Relaxed structures from a DFT study of these cases:
- F in place of one Al atom in the top plane of the Al/Co-terminated CoAl(110) surface
- F in place of one Al atom 2.1 Å below the Al/Co-terminated CoAl(110) surface
- F in place of one Al atom 4.1 Å below the Al/Co-terminated CoAl(110) surface

They can include metastable forms, forms that only their symmetry keeps from distorting, and reference structures, such as a clean host or a free molecule. Many lattices were held, and may come from another functional. Learned potentials proposed many of the starting structures, and made any amorphous part.

A slab (35 Al, 36 Co and 1 F atoms), relaxed in rev-vdW-DF2 with the first 24 atoms held:
72
Lattice="8.509 0 0 -2.8363 8.0223 0 0 0 23.5" pbc="T T F"
Al 0 0 5.5
Co 6.145 0.669 5.5
Al 3.782 1.337 5.5
Co 1.418 2.006 5.5
Al -0.945 2.674 5.5
Co 5.2 3.343 5.5
Al 2.836 4.011 5.5
Co 0.473 4.68 5.5
Al -1.891 5.348 5.5
Co 4.255 6.017 5.5
Al 1.891 6.685 5.5
Co -0.473 7.354 5.5
Co 4.255 0 7.506
Al 1.891 0.669 7.506
Co -0.473 1.337 7.506
Al 5.673 2.006 7.506
Co 3.309 2.674 7.506
Al 0.945 3.343 7.506
Co -1.418 4.011 7.506
Al 4.727 4.68 7.506
Co 2.364 5.348 7.506
Al 0 6.017 7.506
Co -2.364 6.685 7.506
Al 3.782 7.354 7.506
Al 8.508 0 9.507
Co 6.147 0.668 9.515
Al 3.783 1.337 9.501
Co 1.417 2.007 9.506
Al 7.562 2.674 9.503
Co 5.199 3.343 9.515
Al 2.837 4.014 9.503
Co 0.472 4.68 9.509
Al 6.616 5.348 9.505
Co 4.254 6.018 9.522
Al 1.893 6.684 9.504
Co -0.472 7.352 9.507
Al 1.888 0.667 11.514
Co -0.47 1.343 11.504
Al 5.676 2.006 11.535
Co 3.303 2.674 11.491
Al 0.943 3.347 11.523
Co -1.415 4.011 11.5
Al 4.731 4.67 11.541
Co 2.365 5.348 11.511
Al 0.002 6.014 11.522
Co 6.145 6.683 11.507
Al 3.78 7.363 11.549
Co 1.416 8.018 11.493
Al 8.498 0.008 13.516
Co 6.142 0.687 13.549
Al 3.8 1.34 13.476
Co 1.414 2.002 13.492
Al 7.548 2.683 13.532
Co 5.201 3.341 13.542
Al 2.84 4.007 13.522
Co 0.476 4.681 13.519
Al -1.886 5.342 13.518
Co 4.264 6.005 13.525
Al 1.899 6.691 13.525
Co -0.478 7.357 13.496
Co 4.226 0.066 15.402
Co 8.021 1.361 15.426
Co 3.276 2.575 15.388
Co -1.31 4.069 15.447
Co 6.132 6.685 15.411
Co 2.399 5.353 15.452
Al 1.821 0.646 15.615
Al 0.997 3.346 15.616
Al 0.047 6.064 15.606
Al 3.764 7.378 15.616
Al 4.705 4.601 15.653
F 5.785 3.85 16.874

A slab (35 Al, 36 Co and 1 F atoms), relaxed in rev-vdW-DF2 with the first 24 atoms held:
72
Lattice="8.509 0 0 -2.8363 8.0223 0 0 0 23.5" pbc="T T F"
Al 0 0 5.5
Co 6.145 0.669 5.5
Al 3.782 1.337 5.5
Co 1.418 2.006 5.5
Al -0.945 2.674 5.5
Co 5.2 3.343 5.5
Al 2.836 4.011 5.5
Co 0.473 4.68 5.5
Al -1.891 5.348 5.5
Co 4.255 6.017 5.5
Al 1.891 6.685 5.5
Co -0.473 7.354 5.5
Co 4.255 0 7.506
Al 1.891 0.669 7.506
Co -0.473 1.337 7.506
Al 5.673 2.006 7.506
Co 3.309 2.674 7.506
Al 0.945 3.343 7.506
Co -1.418 4.011 7.506
Al 4.727 4.68 7.506
Co 2.364 5.348 7.506
Al 0 6.017 7.506
Co -2.364 6.685 7.506
Al 3.782 7.354 7.506
Co 6.147 0.668 9.516
Al 3.783 1.338 9.502
Co 1.419 2.005 9.508
Al -0.945 2.673 9.502
Co 5.2 3.342 9.515
Al 2.838 4.012 9.505
Co 0.473 4.68 9.507
Al 6.616 5.349 9.503
Co 4.253 6.017 9.521
Al 1.893 6.685 9.506
Co -0.473 7.354 9.507
Al 5.672 8.021 9.505
Co 4.249 0.001 11.498
Al 1.891 0.666 11.521
Co -0.465 1.338 11.501
Al 5.672 2.004 11.536
Co 3.307 2.671 11.501
Al 0.949 3.343 11.52
Co -1.412 4.014 11.492
Al 4.731 4.669 11.541
Co 2.366 5.347 11.507
Al 0 6.018 11.518
Co 6.142 6.683 11.506
Al 3.778 7.363 11.548
Co 6.137 0.683 13.55
Al 3.794 1.341 13.521
Co 1.429 2.004 13.504
Al 7.547 2.668 13.492
Co 5.202 3.342 13.541
Al 2.845 4.004 13.526
Co 0.481 4.685 13.495
Al -1.889 5.345 13.515
Co 4.253 6.005 13.523
Al 1.886 6.7 13.511
Co -0.483 7.352 13.505
Al 5.663 8.021 13.526
Co 4.222 0.007 15.426
Co 8.008 1.387 15.406
Co 3.243 2.616 15.439
Co -1.331 4.001 15.392
Co 2.357 5.388 15.41
Co 6.121 6.655 15.448
Al 1.821 0.648 15.613
Al 0.98 3.351 15.591
Al -0.005 6.03 15.629
Al 3.775 7.384 15.616
Al 4.769 4.642 15.651
F 4.477 3.346 16.861

A slab (35 Al, 36 Co and 1 F atoms), relaxed in rev-vdW-DF2 with the first 24 atoms held:
72
Lattice="8.509 0 0 -2.8363 8.0223 0 0 0 23.5" pbc="T T F"
Al 0 0 5.5
Co 6.145 0.669 5.5
Al 3.782 1.337 5.5
Co 1.418 2.006 5.5
Al -0.945 2.674 5.5
Co 5.2 3.343 5.5
Al 2.836 4.011 5.5
Co 0.473 4.68 5.5
Al -1.891 5.348 5.5
Co 4.255 6.017 5.5
Al 1.891 6.685 5.5
Co -0.473 7.354 5.5
Co 4.255 0 7.506
Al 1.891 0.669 7.506
Co -0.473 1.337 7.506
Al 5.673 2.006 7.506
Co 3.309 2.674 7.506
Al 0.945 3.343 7.506
Co -1.418 4.011 7.506
Al 4.727 4.68 7.506
Co 2.364 5.348 7.506
Al 0 6.017 7.506
Co -2.364 6.685 7.506
Al 3.782 7.354 7.506
Al -0.001 0 9.507
Co 6.146 0.67 9.512
Al 3.78 1.351 9.509
Co 1.412 2.005 9.503
Al -0.944 2.674 9.511
Co 5.206 3.35 9.512
Al 2.837 4.011 9.515
Co 0.468 4.676 9.501
Al 6.617 5.347 9.508
Co 4.262 6.013 9.51
Al 1.899 6.673 9.508
Co -0.469 7.355 9.502
Co 4.264 0.004 11.475
Al 1.896 0.661 11.508
Co -0.468 1.339 11.514
Al 5.676 2.02 11.527
Co 3.303 2.668 11.507
Al 0.972 3.352 11.532
Co -1.414 4.018 11.507
Co 2.357 5.349 11.505
Al 0.004 6.023 11.507
Co 6.147 6.677 11.5
Al 3.79 7.345 11.525
Al 4.686 4.663 11.572
Co 6.169 0.68 13.504
Al 3.816 1.316 13.465
Co 1.449 1.921 13.491
Al -0.944 2.691 13.534
Co 5.184 3.331 13.534
Co 0.453 4.766 13.493
Al 6.603 5.344 13.526
Co 4.227 6.007 13.53
Al 1.905 6.728 13.466
Co -0.475 7.35 13.503
Al 5.668 7.997 13.523
F 2.103 3.749 14.363
Co 4.269 0.008 15.447
Co -0.444 1.342 15.442
Co 3.391 2.557 15.404
Co 2.352 5.483 15.399
Co -1.378 4.025 15.461
Co -2.35 6.686 15.456
Al 5.717 2.015 15.649
Al 4.762 4.686 15.604
Al 1.892 0.638 15.688
Al -0.013 6.044 15.69
Al 3.813 7.369 15.651
Al 0.88 3.307 15.931

A slab (35 Al, 36 Co and 1 F atoms), relaxed in rev-vdW-DF2 with the first 24 atoms held:
72
Lattice="8.509 0 0 -2.8363 8.0223 0 0 0 23.5" pbc="T T F"
Al 0 0 5.5
Co 6.145 0.669 5.5
Al 3.782 1.337 5.5
Co 1.418 2.006 5.5
Al -0.945 2.674 5.5
Co 5.2 3.343 5.5
Al 2.836 4.011 5.5
Co 0.473 4.68 5.5
Al -1.891 5.348 5.5
Co 4.255 6.017 5.5
Al 1.891 6.685 5.5
Co -0.473 7.354 5.5
Co 4.255 0 7.506
Al 1.891 0.669 7.506
Co -0.473 1.337 7.506
Al 5.673 2.006 7.506
Co 3.309 2.674 7.506
Al 0.945 3.343 7.506
Co -1.418 4.011 7.506
Al 4.727 4.68 7.506
Co 2.364 5.348 7.506
Al 0 6.017 7.506
Co -2.364 6.685 7.506
Al 3.782 7.354 7.506
Co 6.147 0.669 9.498
Al 3.774 1.347 9.492
Co 1.405 2.001 9.499
Al 7.557 2.683 9.513
Co 5.198 3.35 9.498
Al 2.834 4 9.492
Co 0.483 4.674 9.509
Co 4.259 6.011 9.493
Al 1.867 6.675 9.506
Co -0.466 7.366 9.509
Al 5.673 8.01 9.513
Al -1.849 5.364 9.562
Co 4.246 0.073 11.45
Al 1.851 0.657 11.504
Co 8 1.324 11.507
Al 5.653 2.017 11.514
Co 3.285 2.667 11.503
Al 0.907 3.326 11.505
Co 7.075 3.994 11.537
Al 4.721 4.671 11.519
Co 2.4 5.283 11.452
Co 6.12 6.688 11.538
Al 3.766 7.335 11.517
F 0.594 6.231 12.327
Co 6.084 0.652 13.502
Al 3.73 1.332 13.528
Co 1.354 1.982 13.523
Al 7.494 2.629 13.54
Co 5.144 3.321 13.516
Al 2.795 3.982 13.53
Al 6.559 5.326 13.524
Co 4.199 5.99 13.514
Al 5.586 8.01 13.54
Co 0.402 4.528 13.551
Al 1.913 6.69 13.594
Co -0.624 7.425 13.551
Co 7.955 1.306 15.474
Co 3.242 2.65 15.46
Co 7.014 3.987 15.464
Co 2.287 5.31 15.456
Co 6.07 6.655 15.465
Co 1.338 8.002 15.454
Al 5.6 1.983 15.649
Al 4.657 4.654 15.644
Al 1.812 0.649 15.667
Al 0.871 3.305 15.667
Al -0.068 5.992 15.663
Al 3.716 7.325 15.67

A slab (35 Al, 36 Co and 1 F atoms), relaxed in rev-vdW-DF2 with the first 24 atoms held:
72
Lattice="8.509 0 0 -2.8363 8.0223 0 0 0 23.5" pbc="T T F"
Al 0 0 5.5
Co 6.145 0.669 5.5
Al 3.782 1.337 5.5
Co 1.418 2.006 5.5
Al -0.945 2.674 5.5
Co 5.2 3.343 5.5
Al 2.836 4.011 5.5
Co 0.473 4.68 5.5
Al -1.891 5.348 5.5
Co 4.255 6.017 5.5
Al 1.891 6.685 5.5
Co -0.473 7.354 5.5
Co 4.255 0 7.506
Al 1.891 0.669 7.506
Co -0.473 1.337 7.506
Al 5.673 2.006 7.506
Co 3.309 2.674 7.506
Al 0.945 3.343 7.506
Co -1.418 4.011 7.506
Al 4.727 4.68 7.506
Co 2.364 5.348 7.506
Al 0 6.017 7.506
Co -2.364 6.685 7.506
Al 3.782 7.354 7.506
Co -0.468 7.345 9.422
Al 0 0 9.514
Co 6.158 0.676 9.508
Al 3.785 1.339 9.513
Co 1.418 2.005 9.523
Al -0.943 2.687 9.523
Co 5.188 3.341 9.509
Al 2.822 4.018 9.523
Co 0.468 4.691 9.5
Al -1.882 5.332 9.519
Co 4.254 6.013 9.5
Al 1.895 6.67 9.52
Co 4.365 0.027 11.523
Al 1.865 0.746 11.544
Co -0.46 1.341 11.526
Al 5.688 2.027 11.536
Co 3.301 2.666 11.526
Al 0.912 3.429 11.539
Co 7.064 4.031 11.528
Al 4.69 4.671 11.538
Co 2.359 5.374 11.529
Co 6.063 6.627 11.528
Al 3.801 7.352 11.538
F -0.33 6.961 11.566
Co 6.161 0.678 13.532
Co 1.418 2.006 13.524
Al -0.946 2.691 13.537
Co 5.183 3.337 13.535
Al 2.82 4.021 13.539
Co 0.459 4.71 13.548
Co 4.253 6.012 13.547
Al 3.786 1.333 13.551
Al 6.613 5.324 13.557
Al 1.905 6.675 13.553
Al -2.836 8.021 13.554
Co -0.465 7.319 13.669
Co 4.261 -0.001 15.49
Co -0.472 1.35 15.466
Co 3.302 2.678 15.465
Co 7.08 3.996 15.488
Co 2.371 5.348 15.488
Co 6.136 6.68 15.493
Al 0.94 3.357 15.64
Al 1.887 0.676 15.681
Al 5.666 1.998 15.663
Al 4.726 4.678 15.665
Al 0.001 5.997 15.711
Al 3.784 7.36 15.662
